Relaxed surfaces of V3Ti (Fm-3m)

Miller indices refer to the conventional cell with roughly a = 6.1 Å. A slab's termination, or an adsorbate's site, needn't be the most stable one. Unless it was free, the lattice is the bulk crystal's, which may come from another functional.

A (110) slab (5 Ti and 15 V atoms, net moment 4.4 μB), relaxed in r2SCAN:
20
Lattice="4.3843 0 0 0 6.2003 0 0 0 23.4686" pbc="T T F"
Ti 0 3.214 7.205
V 0 6.164 7.446
V 2.192 1.53 7.519
V 2.192 4.608 7.56
V 0 1.596 9.453
V 2.192 3.105 9.541
V 0 4.612 9.542
Ti 2.192 0.019 9.601
V 2.192 1.568 11.734
Ti 0 3.071 11.734
V 2.192 4.61 11.734
V 0 6.161 11.734
Ti 2.192 0.019 13.868
V 2.192 3.105 13.927
V 0 4.612 13.927
V 0 1.596 14.016
V 2.192 1.53 15.949
V 2.192 4.608 15.908
V 0 6.164 16.023
Ti 0 3.214 16.263

A (100) slab (4 Ti and 12 V atoms, net moment 0.4 μB), relaxed in r2SCAN with the first 8 atoms held:
16
Lattice="4.3843 0 0 0 4.3843 0 0 0 25.5505" pbc="T T F"
Ti 0 0 10.45
V 2.192 2.192 10.45
V 2.192 0 12
V 0 2.192 12
V 0 0 13.55
Ti 2.192 2.192 13.55
V 2.192 0 15.1
V 0 2.192 15.1
V 0 0 7.51
Ti 2.192 2.192 7.501
V 0 2.192 8.915
V 2.192 0 8.959
Ti 0 0 16.602
V 2.192 2.192 16.645
V 0 2.192 18.038
V 2.192 0 18.061

A (210) slab (16 Ti and 48 V atoms, net moment 1.1 μB), relaxed in r2SCAN:
64
Lattice="6.2003 0 0 0 13.8643 0 0 0 25.7914" pbc="T T F"
V 0.073 0.127 7.585
Ti 3.027 0.23 7.56
V 1.615 11.868 8.143
V 4.629 11.874 8.161
V 4.671 5.028 8.284
V 1.455 5.082 8.253
Ti 3.205 9.651 8.613
Ti 6.185 2.768 8.76
V 0.003 9.765 8.761
V 3.075 2.811 8.857
V 1.577 0.73 9.452
V 4.685 0.687 9.46
V 1.478 7.626 9.492
V 4.631 7.593 9.502
Ti 0.056 12.509 10.112
V 3.145 12.509 10.08
Ti 3.052 5.508 10.204
V 6.163 5.485 10.176
V 1.596 10.349 10.695
V 1.519 3.48 10.829
V 4.634 10.394 10.773
V 4.661 3.489 10.857
V 0.021 1.417 11.505
Ti 3.092 1.382 11.483
V 3.083 8.319 11.456
Ti 6.188 8.325 11.499
V 4.64 6.254 12.237
V 1.569 13.149 12.218
V 4.671 13.135 12.195
V 1.521 6.264 12.255
Ti 3.084 11.068 12.838
V 3.103 4.137 12.898
V 0.003 11.114 12.893
Ti 6.184 4.182 12.953
V 4.621 8.987 13.536
V 1.571 2.116 13.597
V 4.669 2.102 13.573
V 1.54 8.997 13.555
Ti 6.192 0.005 14.308
Ti 3.088 6.926 14.292
V 6.183 6.932 14.336
V 3.121 13.834 14.287
V 1.561 11.762 14.935
V 1.534 4.857 15.018
V 4.619 11.77 14.963
V 4.696 4.902 15.096
Ti 6.153 9.742 15.587
V 3.063 9.766 15.615
V 0.045 2.741 15.711
Ti 3.156 2.742 15.679
V 1.585 0.7 16.331
V 4.677 0.656 16.339
V 4.578 7.625 16.3
V 1.53 7.658 16.29
V 6.175 12.44 16.934
V 3.103 5.486 17.03
Ti 3.085 12.483 17.032
Ti 0.104 5.599 17.179
V 1.571 10.223 17.507
V 4.555 10.169 17.539
V 1.529 3.377 17.63
V 4.715 3.383 17.648
Ti 6.127 1.156 18.232
V 3.173 1.26 18.206

A (331) slab (16 Ti and 48 V atoms, net moment 7.4 μB), relaxed in r2SCAN:
64
Lattice="4.3843 0 0 0 19.1106 0 0 0 26.0796" pbc="T T F"
Ti 0 3.56 7.644
V 0 11.149 7.947
V 2.192 1.526 7.969
V 0 0.081 8.18
V 2.192 9.551 8.204
V 0 7.998 8.536
Ti 2.192 6.364 8.596
Ti 0 16.102 8.621
V 2.192 17.592 8.609
V 2.192 14.507 9.199
V 2.192 3.601 9.448
V 0 5.118 9.422
V 0 13.037 9.691
V 0 2.081 9.778
V 2.192 11.56 9.771
Ti 2.192 0.536 10.232
Ti 0 10.04 10.171
V 2.192 8.422 10.494
V 0 18.048 10.538
V 0 7.029 10.925
V 2.192 16.577 10.879
V 2.192 5.529 11.241
V 0 15.109 11.194
Ti 2.192 13.546 11.607
Ti 0 3.963 11.704
V 2.192 2.489 11.961
V 0 12.045 11.951
V 0 0.984 12.338
V 2.192 10.552 12.307
V 0 9.01 12.69
V 2.192 18.579 12.681
Ti 2.192 7.515 13.039
Ti 0 17.065 13.04
V 0 6.05 13.426
V 2.192 15.573 13.372
V 0 14.07 13.74
V 2.192 4.518 13.82
V 2.192 12.587 14.049
V 0 2.99 14.098
Ti 2.192 1.577 14.447
Ti 0 11.086 14.408
V 2.192 9.506 14.83
V 0 19.058 14.79
V 2.192 17.577 15.137
V 0 8.089 15.201
V 2.192 6.627 15.616
V 0 16.147 15.585
Ti 0 4.965 15.916
Ti 2.192 14.522 15.889
V 2.192 3.502 16.264
V 2.192 11.567 16.348
V 0 12.996 16.336
V 0 2.002 16.644
V 2.192 0.387 16.728
V 0 10.124 16.877
Ti 2.192 8.695 17.414
Ti 0 18.313 17.409
V 0 7.086 17.497
V 2.192 16.587 17.496
V 0 15.139 17.824
V 2.192 5.463 17.899
V 2.192 13.342 18.095
V 0 4.042 18.33
Ti 2.192 2.417 18.459
